Relaxed structures: Zn0.375Cd0.625Se/Cd0.5Mg0.5S on Zn0.625Cd0.375Se(001)

Each layer is strained to the substrate's lattice, and an alloy is one quasirandom cell.

Bulk Cd0.5Mg0.5S, strained in its (001) plane (Cd0.5Mg0.5S), relaxed in r2SCAN+rVV10:
{"group": "C2", "cell": {"a": 11.646, "b": 11.646, "c": 11.28, "beta": 90.0}, "sites": [["Cd", "4c", 0.1237, 0.8713, 0.127], ["Cd", "4c", 0.125, 0.3788, 0.1289], ["Cd", "4c", 0.1271, 0.1249, 0.8726], ["Cd", "4c", 0.1281, 0.1257, 0.3778], ["Mg", "4c", 0.1226, 0.6242, 0.3791], ["Mg", "4c", 0.1247, 0.6251, 0.8704], ["Mg", "4c", 0.125, 0.3753, 0.6247], ["Mg", "4c", 0.1251, 0.8748, 0.6201], ["S", "2a", 0, 0.2511, 0], ["S", "2a", 0, 0.7399, 0], ["S", "2b", 0, 0.2574, 0.5], ["S", "2b", 0, 0.7504, 0.5], ["S", "4c", 0.0033, 0.9967, 0.7434], ["S", "4c", 0.0043, 0.5043, 0.7433], ["S", "4c", 0.2423, 0.7522, 0.7486], ["S", "4c", 0.245, 0.4958, 0.4961], ["S", "4c", 0.2472, 0.5032, 0.9932], ["S", "4c", 0.249, 0.7485, 0.2618]]}

A superlattice of the two layers (27 Cd, 12 Mg, 24 S, 24 Se and 9 Zn atoms), relaxed in r2SCAN:
96
Lattice="8.235 0 0 0 8.235 0 0 0 35.212" pbc="T T T"
Cd 4.12 0.034 0.82
Zn 8.223 0.049 0.767
Cd 4.122 4.098 0.833
Cd 8.227 4.103 0.792
Se 1.928 0.116 2.277
Se 6.301 0.123 2.294
Se 2.046 4.014 2.427
Se 6.186 4.012 2.443
Zn 2.019 2.018 3.844
Cd 2.008 6.232 3.826
Cd 6.226 6.233 3.833
Zn 6.216 2.021 3.857
Se 4.115 1.931 5.173
Se 0.004 2.05 5.303
Se 4.115 6.279 5.371
Se 0.003 6.17 5.502
Zn 4.119 0.038 6.749
Zn 0.007 0.037 6.758
Cd 4.119 4.049 6.762
Zn 0.005 4.063 6.764
Se 2.062 0.019 8.108
Se 6.18 0.02 8.104
Se 1.942 4.112 8.245
Se 6.299 4.112 8.242
Cd 2.006 2.014 9.81
Cd 6.236 2.014 9.809
Cd 2.008 6.234 9.812
Cd 6.232 6.234 9.81
Se 4.121 2.047 11.337
Se 4.12 6.185 11.383
Se 0.003 1.934 11.503
Se 0.002 6.312 11.546
Zn 0.006 0.035 13.037
Cd 4.119 0.026 13.004
Cd 0.002 4.102 12.986
Cd 4.116 4.089 12.967
Se 1.964 0.103 14.523
Se 6.278 0.101 14.517
Se 2.07 4.008 14.603
Se 6.166 4.01 14.597
Zn 2.052 2.035 16.048
Zn 6.186 2.035 16.038
Cd 2.058 6.197 16.046
Cd 6.18 6.197 16.042
Se 4.126 2.025 17.427
Se 8.23 2.101 17.43
Se 0 6.115 17.654
Se 4.12 6.186 17.659
Mg 4.131 4.053 19.025
Mg 4.126 0.046 19.067
Cd 8.215 0.056 19.093
Mg 8.225 4.05 19.099
S 2.078 4.068 20.375
S 6.16 4.134 20.423
S 2.128 0.025 20.463
S 6.097 8.205 20.511
Mg 6.158 6.149 21.846
Cd 2.084 2.073 21.947
Cd 6.149 2.078 21.927
Cd 2.088 6.141 21.868
S 8.172 6.169 23.239
S 4.194 6.099 23.311
S 4.121 2.112 23.447
S 8.23 2.059 23.372
Mg 4.132 4.146 24.78
Cd 8.209 4.157 24.801
Cd 4.141 8.183 24.778
Cd 8.216 8.191 24.788
S 6.099 4.123 26.227
S 2.124 4.194 26.162
S 2.064 8.171 26.244
S 6.174 8.227 26.308
Cd 2.092 2.093 27.607
Mg 6.152 2.083 27.587
Mg 6.149 6.15 27.599
Mg 2.083 6.154 27.614
S 8.229 6.089 28.879
S 8.168 2.14 28.963
S 4.121 6.161 28.98
S 4.194 2.083 29.062
Mg 4.138 8.213 30.324
Cd 8.203 8.204 30.291
Mg 8.216 4.146 30.356
Mg 4.143 4.151 30.397
S 2.04 4.152 31.673
S 6.121 8.146 31.745
S 2.103 8.213 31.661
S 6.203 4.22 31.754
Cd 2.033 2.055 33.105
Cd 6.194 2.057 33.099
Cd 2.035 6.196 33.205
Mg 6.198 6.197 33.215
S 4.113 2.076 34.533
S 8.231 1.957 34.616
S 4.173 6.174 34.586
S 8.18 6.302 34.677
